Relaxed structures: P-6m2 WN(10-10) on Fm-3m Li2Te(110)

15 cells of WN(10-10) on 4 of Li2Te(110), with [1-21-9] along [1-10]; the film is strained by +0.6% and −4.1% in the plane and +1.6% along its normal. The learned potential PET-MAD placed the film on the substrate, for up to three pairs of terminations. DFT then relaxed up to 6 Å on each side of the interface, with the rest of the substrate held and the rest of the film rigid, and the same atoms of each slab alone.

The interface (64 Li, 75 N, 32 Te and 75 W atoms), relaxed in r2SCAN+rVV10:
246
Lattice="-9.1698 0 0 -4.5849 -12.968 0 0 0 43.2" pbc="T T F"
Te -11.454 -9.726 7.038
Te -6.869 -9.726 7.038
Te -6.869 -3.242 7.038
Te -2.284 -3.242 7.038
Li -9.161 -11.159 7.21
Li -4.576 -11.159 7.21
Li -9.163 -8.294 7.212
Li -4.578 -8.294 7.212
Li -9.161 -4.675 7.21
Li -4.576 -4.675 7.21
Li -9.163 -1.81 7.212
Li -4.578 -1.81 7.212
Li -11.461 -11.321 9.316
Li -6.876 -11.321 9.316
Li -11.462 -8.131 9.311
Li -6.877 -8.131 9.311
Te -9.167 -6.484 9.298
Te -4.582 -6.484 9.298
Li -6.876 -4.837 9.316
Li -2.291 -4.837 9.316
Li -6.877 -1.647 9.311
Li -2.292 -1.647 9.311
Te -9.167 0 9.298
Te -4.582 0 9.298
Li -9.17 -11.347 11.605
Li -4.585 -11.347 11.605
Te -11.462 -9.726 11.605
Te -6.877 -9.726 11.605
Li -9.17 -8.105 11.605
Li -4.585 -8.105 11.605
Li -9.17 -4.863 11.605
Li -4.585 -4.863 11.605
Te -6.877 -3.242 11.605
Te -2.292 -3.242 11.605
Li -9.17 -1.621 11.605
Li -4.585 -1.621 11.605
Li -11.462 -11.347 13.898
Li -6.877 -11.347 13.898
Li -11.462 -8.105 13.898
Li -6.877 -8.105 13.898
Te -9.17 -6.484 13.898
Te -4.585 -6.484 13.898
Li -6.877 -4.863 13.898
Li -2.292 -4.863 13.898
Li -6.877 -1.621 13.898
Li -2.292 -1.621 13.898
Te -4.585 0 13.898
Te 0 0 13.898
Li -9.17 -11.347 16.19
Li -4.585 -11.347 16.19
Te -11.462 -9.726 16.19
Te -6.877 -9.726 16.19
Li -9.17 -8.105 16.19
Li -4.585 -8.105 16.19
Li -9.17 -4.863 16.19
Li -4.585 -4.863 16.19
Te -6.877 -3.242 16.19
Te -2.292 -3.242 16.19
Li -9.17 -1.621 16.19
Li -4.585 -1.621 16.19
Li -11.462 -11.347 18.483
Li -6.877 -11.347 18.483
Li -11.462 -8.105 18.483
Li -6.877 -8.105 18.483
Te -9.17 -6.484 18.483
Te -4.585 -6.484 18.483
Li -6.877 -4.863 18.483
Li -2.292 -4.863 18.483
Li -6.877 -1.621 18.483
Li -2.292 -1.621 18.483
Te -4.585 0 18.483
Te 0 0 18.483
Li -9.175 -4.799 20.63
Li -4.576 -1.684 20.631
Li -9.168 -11.329 20.669
Li -4.581 -11.189 20.665
Li -4.581 -8.261 20.668
Li -9.166 -8.124 20.666
Li -4.591 -4.735 20.693
Li -9.162 -1.744 20.697
Te -11.436 -9.729 20.877
Te -6.896 -9.721 20.872
Te -6.877 -3.24 20.859
Te -2.29 -3.243 20.87
Te -9.229 -6.412 22.68
Te -4.514 -0.074 22.682
Te -13.621 -12.873 22.785
Te -4.718 -6.569 22.781
Li -11.216 -11.527 23.27
Li -7.115 -7.926 23.276
Li -2.363 -5.013 23.262
Li -7 -4.881 23.251
Li -6.751 -1.595 23.252
Li -2.216 -1.489 23.264
Li -7.312 -11.086 23.386
Li -10.976 -8.389 23.407
N -11.377 -11.86 25.434
N -6.945 -7.57 25.436
W -4.996 -6.655 25.448
N -6.077 -4.913 25.438
N -7.659 -1.55 25.438
W -13.324 -12.775 25.452
N -5.127 -10.945 25.517
N -7.778 -10.174 25.482
N -10.542 -9.257 25.481
N -4.026 -8.485 25.518
N -3.046 -5.809 25.48
N -2.283 -3.23 25.525
N -1.521 -0.652 25.485
N -8.73 -4.071 25.581
N -5.006 -2.392 25.582
N -8.688 -12.735 25.653
N -9.633 -6.695 25.653
W -6.868 -3.231 26.239
W -9.624 -11.013 26.271
W -12.391 -10.187 26.285
W -5.931 -9.245 26.287
W -8.697 -8.418 26.271
W -7.774 -5.834 26.348
W -10.518 -4.959 26.298
W -4.129 -4.162 26.325
W -9.607 -2.3 26.326
W -3.219 -1.502 26.299
W -5.963 -0.628 26.347
W -6.859 -11.88 26.372
W -11.463 -7.55 26.372
N -11.009 -10.591 27.944
N -7.313 -8.839 27.945
N -5.547 -12.303 28.02
N -8.245 -11.425 28.001
N -4.576 -9.715 27.962
N -10.076 -8.005 28.001
N -3.606 -7.127 28.019
N -6.473 -6.254 28
N -9.171 -5.37 28
N -2.706 -4.532 27.967
N -5.527 -3.69 27.963
N -8.21 -2.773 27.963
N -1.862 -1.931 27.968
N -4.565 -1.092 28
N -7.263 -0.208 27.999
W -10.075 -12.311 28.782
W -12.835 -11.449 28.769
W -6.407 -10.572 28.786
W -9.162 -9.716 28.761
W -11.915 -8.858 28.786
W -5.488 -7.982 28.77
W -8.248 -7.119 28.783
W -10.999 -6.263 28.808
W -4.58 -5.399 28.768
W -7.336 -4.529 28.788
W -10.065 -3.635 28.766
W -3.673 -2.828 28.767
W -6.402 -1.933 28.787
W -9.159 -1.065 28.768
W -2.739 -0.2 28.809
N -8.704 -12.742 30.428
N -11.455 -11.877 30.428
N -5.036 -11.013 30.428
N -7.787 -10.148 30.428
N -10.538 -9.284 30.428
N -4.119 -8.419 30.428
N -6.87 -7.555 30.428
N -9.621 -6.69 30.428
N -3.202 -5.826 30.428
N -5.953 -4.961 30.428
N -8.704 -4.096 30.428
N -2.285 -3.232 30.428
N -5.036 -2.367 30.428
N -7.787 -1.503 30.428
N -1.368 -0.638 30.428
W -13.286 -12.74 31.284
W -6.867 -11.876 31.284
W -9.618 -11.011 31.284
W -12.369 -10.147 31.284
W -5.95 -9.282 31.284
W -8.701 -8.418 31.284
W -11.452 -7.553 31.284
W -5.034 -6.688 31.284
W -7.784 -5.824 31.284
W -10.535 -4.959 31.284
W -4.117 -4.095 31.284
W -6.867 -3.23 31.284
W -9.618 -2.366 31.284
W -3.199 -1.501 31.284
W -5.95 -0.637 31.284
N -5.49 -12.312 32.919
N -8.241 -11.447 32.919
N -10.992 -10.582 32.919
N -4.573 -9.718 32.919
N -7.324 -8.853 32.919
N -10.075 -7.989 32.919
N -3.656 -7.124 32.919
N -6.407 -6.26 32.919
N -9.158 -5.395 32.919
N -2.739 -4.531 32.919
N -5.49 -3.666 32.919
N -8.241 -2.802 32.919
N -1.822 -1.937 32.919
N -4.573 -1.073 32.919
N -7.324 -0.208 32.919
W -10.071 -12.312 33.788
W -12.822 -11.447 33.788
W -6.403 -10.582 33.788
W -9.154 -9.718 33.788
W -11.905 -8.853 33.788
W -5.486 -7.989 33.788
W -8.237 -7.124 33.788
W -10.988 -6.26 33.788
W -4.569 -5.395 33.788
W -7.32 -4.531 33.788
W -10.071 -3.666 33.788
W -3.652 -2.802 33.788
W -6.403 -1.937 33.788
W -9.154 -1.073 33.788
W -2.735 -0.208 33.788
N -8.7 -12.745 35.445
N -11.45 -11.88 35.445
N -5.032 -11.016 35.445
N -7.783 -10.151 35.445
N -10.534 -9.287 35.445
N -4.115 -8.422 35.445
N -6.866 -7.557 35.445
N -9.617 -6.693 35.445
N -3.198 -5.828 35.445
N -5.949 -4.964 35.445
N -8.7 -4.099 35.445
N -2.281 -3.235 35.445
N -5.032 -2.37 35.445
N -7.782 -1.506 35.445
N -1.364 -0.641 35.445
W -13.286 -12.745 36.196
W -6.867 -11.881 36.196
W -9.618 -11.016 36.196
W -12.369 -10.152 36.196
W -5.95 -9.287 36.196
W -8.702 -8.423 36.196
W -11.452 -7.558 36.196
W -5.034 -6.694 36.196
W -7.784 -5.829 36.196
W -10.535 -4.965 36.196
W -4.117 -4.1 36.196
W -6.867 -3.235 36.196
W -9.618 -2.371 36.196
W -3.2 -1.506 36.196
W -5.95 -0.642 36.196

The strained slab of P-6m2 WN(10-10) alone (75 N and 75 W atoms), relaxed in r2SCAN+rVV10:
150
Lattice="-9.1698 0 0 -4.5849 -12.968 0 0 0 24" pbc="T T F"
N -8.697 -12.738 6.674
N -11.448 -11.874 6.674
N -5.029 -11.009 6.674
N -7.781 -10.145 6.674
N -10.531 -9.28 6.674
N -4.112 -8.415 6.674
N -6.864 -7.551 6.674
N -9.614 -6.686 6.674
N -3.196 -5.822 6.674
N -5.946 -4.957 6.674
N -8.697 -4.093 6.674
N -2.279 -3.228 6.674
N -5.029 -2.364 6.674
N -7.78 -1.499 6.674
N -1.361 -0.635 6.674
W -13.282 -12.738 7.412
W -6.863 -11.873 7.412
W -9.614 -11.009 7.412
W -12.365 -10.145 7.412
W -5.946 -9.28 7.412
W -8.697 -8.415 7.412
W -11.448 -7.551 7.412
W -5.029 -6.686 7.412
W -7.78 -5.822 7.412
W -10.531 -4.957 7.412
W -4.112 -4.093 7.412
W -6.863 -3.228 7.412
W -9.614 -2.364 7.412
W -3.196 -1.499 7.412
W -5.946 -0.635 7.412
N -5.488 -12.306 9.08
N -8.239 -11.441 9.08
N -10.991 -10.577 9.08
N -4.571 -9.712 9.08
N -7.323 -8.848 9.08
N -10.073 -7.983 9.08
N -3.655 -7.119 9.08
N -6.406 -6.254 9.08
N -9.157 -5.39 9.08
N -2.738 -4.525 9.08
N -5.488 -3.661 9.08
N -8.24 -2.796 9.08
N -1.821 -1.931 9.08
N -4.572 -1.067 9.08
N -7.323 -0.203 9.08
W -10.074 -12.306 9.87
W -12.825 -11.442 9.87
W -6.406 -10.577 9.87
W -9.157 -9.713 9.87
W -11.908 -8.848 9.87
W -5.489 -7.983 9.87
W -8.24 -7.119 9.87
W -10.991 -6.254 9.87
W -4.572 -5.39 9.87
W -7.323 -4.525 9.87
W -10.074 -3.661 9.87
W -3.655 -2.796 9.87
W -6.406 -1.932 9.87
W -9.157 -1.067 9.87
W -2.738 -0.203 9.87
N -8.698 -12.739 11.532
N -11.449 -11.875 11.532
N -5.03 -11.01 11.532
N -7.781 -10.146 11.532
N -10.532 -9.281 11.532
N -4.114 -8.417 11.532
N -6.864 -7.552 11.532
N -9.615 -6.688 11.532
N -3.197 -5.823 11.532
N -5.947 -4.958 11.532
N -8.698 -4.094 11.532
N -2.28 -3.229 11.532
N -5.03 -2.365 11.532
N -7.781 -1.5 11.532
N -1.363 -0.636 11.532
W -13.281 -12.738 12.387
W -6.862 -11.873 12.387
W -9.613 -11.008 12.387
W -12.364 -10.144 12.387
W -5.945 -9.279 12.387
W -8.696 -8.415 12.387
W -11.447 -7.55 12.387
W -5.028 -6.686 12.387
W -7.779 -5.821 12.387
W -10.53 -4.957 12.387
W -4.111 -4.092 12.387
W -6.862 -3.228 12.387
W -9.613 -2.363 12.387
W -3.194 -1.499 12.387
W -5.945 -0.634 12.387
N -5.485 -12.309 14.022
N -8.236 -11.444 14.022
N -10.986 -10.58 14.022
N -4.568 -9.715 14.022
N -7.319 -8.851 14.022
N -10.069 -7.986 14.022
N -3.651 -7.122 14.022
N -6.402 -6.257 14.022
N -9.152 -5.393 14.022
N -2.734 -4.528 14.022
N -5.485 -3.663 14.022
N -8.236 -2.799 14.022
N -1.817 -1.934 14.022
N -4.568 -1.07 14.022
N -7.319 -0.205 14.022
W -10.065 -12.309 14.892
W -12.816 -11.444 14.892
W -6.397 -10.58 14.892
W -9.148 -9.715 14.892
W -11.899 -8.851 14.892
W -5.481 -7.986 14.892
W -8.231 -7.122 14.892
W -10.982 -6.257 14.892
W -4.564 -5.393 14.892
W -7.314 -4.528 14.892
W -10.065 -3.663 14.892
W -3.647 -2.799 14.892
W -6.397 -1.934 14.892
W -9.148 -1.07 14.892
W -2.73 -0.205 14.892
N -8.694 -12.742 16.548
N -11.445 -11.877 16.548
N -5.026 -11.013 16.548
N -7.777 -10.148 16.548
N -10.528 -9.284 16.548
N -4.109 -8.419 16.548
N -6.86 -7.555 16.548
N -9.611 -6.69 16.548
N -3.192 -5.826 16.548
N -5.943 -4.961 16.548
N -8.694 -4.097 16.548
N -2.275 -3.232 16.548
N -5.026 -2.368 16.548
N -7.777 -1.503 16.548
N -1.358 -0.638 16.548
W -13.281 -12.743 17.3
W -6.862 -11.878 17.3
W -9.613 -11.014 17.3
W -12.364 -10.149 17.3
W -5.945 -9.285 17.3
W -8.696 -8.42 17.3
W -11.447 -7.556 17.3
W -5.028 -6.691 17.3
W -7.779 -5.826 17.3
W -10.53 -4.962 17.3
W -4.111 -4.097 17.3
W -6.862 -3.233 17.3
W -9.613 -2.368 17.3
W -3.194 -1.504 17.3
W -5.945 -0.639 17.3
